Relaxed crystal structures

ScPaS4 (C2/m), relaxed in rev-vdW-DF2:
{"group": "C2/m", "cell": {"a": 13.338, "b": 3.925, "c": 6.56, "beta": 119.82}, "sites": [["Sc", "2a", 0, 0, 0], ["Pa", "2d", 0, 0.5, 0.5], ["S", "4i", 0.1225, 0, 0.7944], ["S", "4i", 0.3826, 0, 0.7192]]}

WMoS4 (Pmma), relaxed in rev-vdW-DF2:
{"group": "Pmma", "cell": {"a": 12.39, "b": 3.171, "c": 5.492}, "sites": [["Mo", "2e", 0.25, 0, 0.3321], ["W", "2f", 0.25, 0.5, 0.8341], ["S", "4i", 0.1232, 0, 0.6667], ["S", "4j", 0.1231, 0.5, 0.1661]]}

RuS2 (Pa-3), relaxed in rev-vdW-DF2:
{"group": "Pa-3", "cell": {"a": 5.634}, "sites": [["Ru", "4a", 0, 0, 0], ["S", "8c", 0.386, 0.386, 0.386]]}

RuOsS4 (P21/c), relaxed in rev-vdW-DF2:
{"group": "P2_1/c", "cell": {"a": 5.643, "b": 5.644, "c": 5.644, "beta": 90.07}, "sites": [["Ru", "2a", 0, 0, 0], ["Os", "2d", 0.5, 0, 0.5], ["S", "4e", 0.3847, 0.3843, 0.3839], ["S", "4e", 0.1153, 0.6149, 0.8856]]}

RuOsS4 (P21/c), relaxed in r2SCAN+rVV10:
{"group": "P2_1/c", "cell": {"a": 5.623, "b": 5.624, "c": 5.624, "beta": 90.05}, "sites": [["Ru", "2a", 0, 0, 0], ["Os", "2d", 0.5, 0, 0.5], ["S", "4e", 0.3867, 0.3857, 0.3853], ["S", "4e", 0.1139, 0.6131, 0.8874]]}

LaS2 (P21/c), relaxed in rev-vdW-DF2:
{"group": "P2_1/c", "cell": {"a": 8.18, "b": 4.106, "c": 8.14, "beta": 90.11}, "sites": [["La", "4e", 0.2768, 0.7861, 0.37], ["S", "4e", 0.6354, 0.7614, 0.3749], ["S", "4e", -0.0019, 0.8429, 0.107]]}

LaYS4 (P21), relaxed in rev-vdW-DF2:
{"group": "P2_1", "cell": {"a": 8.04, "b": 3.985, "c": 7.967, "beta": 89.94}, "sites": [["La", "2a", 0.2734, 0.786, 0.1228], ["Y", "2a", 0.2794, 0.725, 0.6206], ["S", "2a", 0.6364, 0.7636, 0.1352], ["S", "2a", 0.6315, 0.7457, 0.6144], ["S", "2a", 1.0023, 0.8303, 0.8527], ["S", "2a", 0.994, 0.6564, 0.367]]}

NaYS4 (P4/nbm), relaxed in rev-vdW-DF2:
{"group": "P4/nbm", "origin": 1, "cell": {"a": 5.841, "c": 7.177}, "sites": [["Y", "2a", 0, 0, 0], ["Na", "2b", 0, 0, 0.5], ["S", "8m", 0.1286, 0.6286, 0.2306]]}

SrPbS4 (P4/nbm), relaxed in rev-vdW-DF2:
{"group": "P4/nbm", "origin": 1, "cell": {"a": 6.118, "c": 7.591}, "sites": [["Pb", "2a", 0, 0, 0], ["Sr", "2b", 0, 0, 0.5], ["S", "8m", 0.1223, 0.6223, 0.253]]}

YAgS4 (P4/nbm), relaxed in rev-vdW-DF2:
{"group": "P4/nbm", "origin": 1, "cell": {"a": 5.856, "c": 6.812}, "sites": [["Y", "2a", 0, 0, 0], ["Ag", "2b", 0, 0, 0.5], ["S", "8m", 0.1276, 0.6276, 0.2415]]}

WMoS4 (Pnma), relaxed in rev-vdW-DF2:
{"group": "Pbnm", "cell": {"a": 6.342, "b": 5.492, "c": 12.384}, "sites": [["Mo", "4c", 0.6253, 0.0842, 0.25], ["W", "4c", 0.1246, 0.0821, 0.25], ["S", "8d", 0.625, 0.4173, 0.123], ["S", "8d", 0.125, 0.4157, 0.1231]]}

BaThS4 (P21), relaxed in rev-vdW-DF2:
{"group": "P2_1", "cell": {"a": 8.321, "b": 4.136, "c": 8.47, "beta": 90.28}, "sites": [["Ba", "2a", 0.2693, 0.786, 0.1145], ["Th", "2a", 0.2818, 0.7149, 0.6173], ["S", "2a", 0.6373, 0.7486, 0.1618], ["S", "2a", 0.6343, 0.7295, 0.6017], ["S", "2a", 0.0117, 0.8261, 0.8299], ["S", "2a", 0.9925, 0.6395, 0.3729]]}

WMoS4 (Pnma), relaxed in r2SCAN+rVV10:
{"group": "Pbnm", "cell": {"a": 6.347, "b": 5.496, "c": 12.448}, "sites": [["Mo", "4c", 0.6252, 0.0843, 0.25], ["W", "4c", 0.1247, 0.0819, 0.25], ["S", "8d", 0.6247, 0.4176, 0.1248], ["S", "8d", 0.1253, 0.4153, 0.125]]}

WMoS4 (Pc), relaxed in rev-vdW-DF2:
{"group": "Pc", "cell": {"a": 6.434, "b": 6.347, "c": 5.497, "beta": 106.56}, "sites": [["Mo", "2a", 0, 0.1247, 0], ["W", "2a", 0, 0.6254, -0.0021], ["S", "2a", 0.2548, 0.1251, 0.4181], ["S", "2a", 0.2546, 0.625, 0.4165], ["S", "2a", 0.7453, 0.1251, 0.2482], ["S", "2a", 0.7456, 0.6249, 0.2466]]}

WMoS4 (Amm2), relaxed in rev-vdW-DF2:
{"group": "Amm2", "cell": {"a": 12.387, "b": 9.513, "c": 5.492}, "sites": [["W", "2a", 0, 0, 0], ["Mo", "4d", 0, 0.3333, 0], ["Mo", "2b", 0.5, 0, 0.3334], ["W", "4e", 0.5, 0.3333, 0.3334], ["S", "4c", 0.1268, 0, 0.3328], ["S", "8f", 0.1268, 0.3336, 0.3336], ["S", "4c", 0.373, 0, -0.0005], ["S", "8f", 0.373, 0.3331, 0.0003]]}
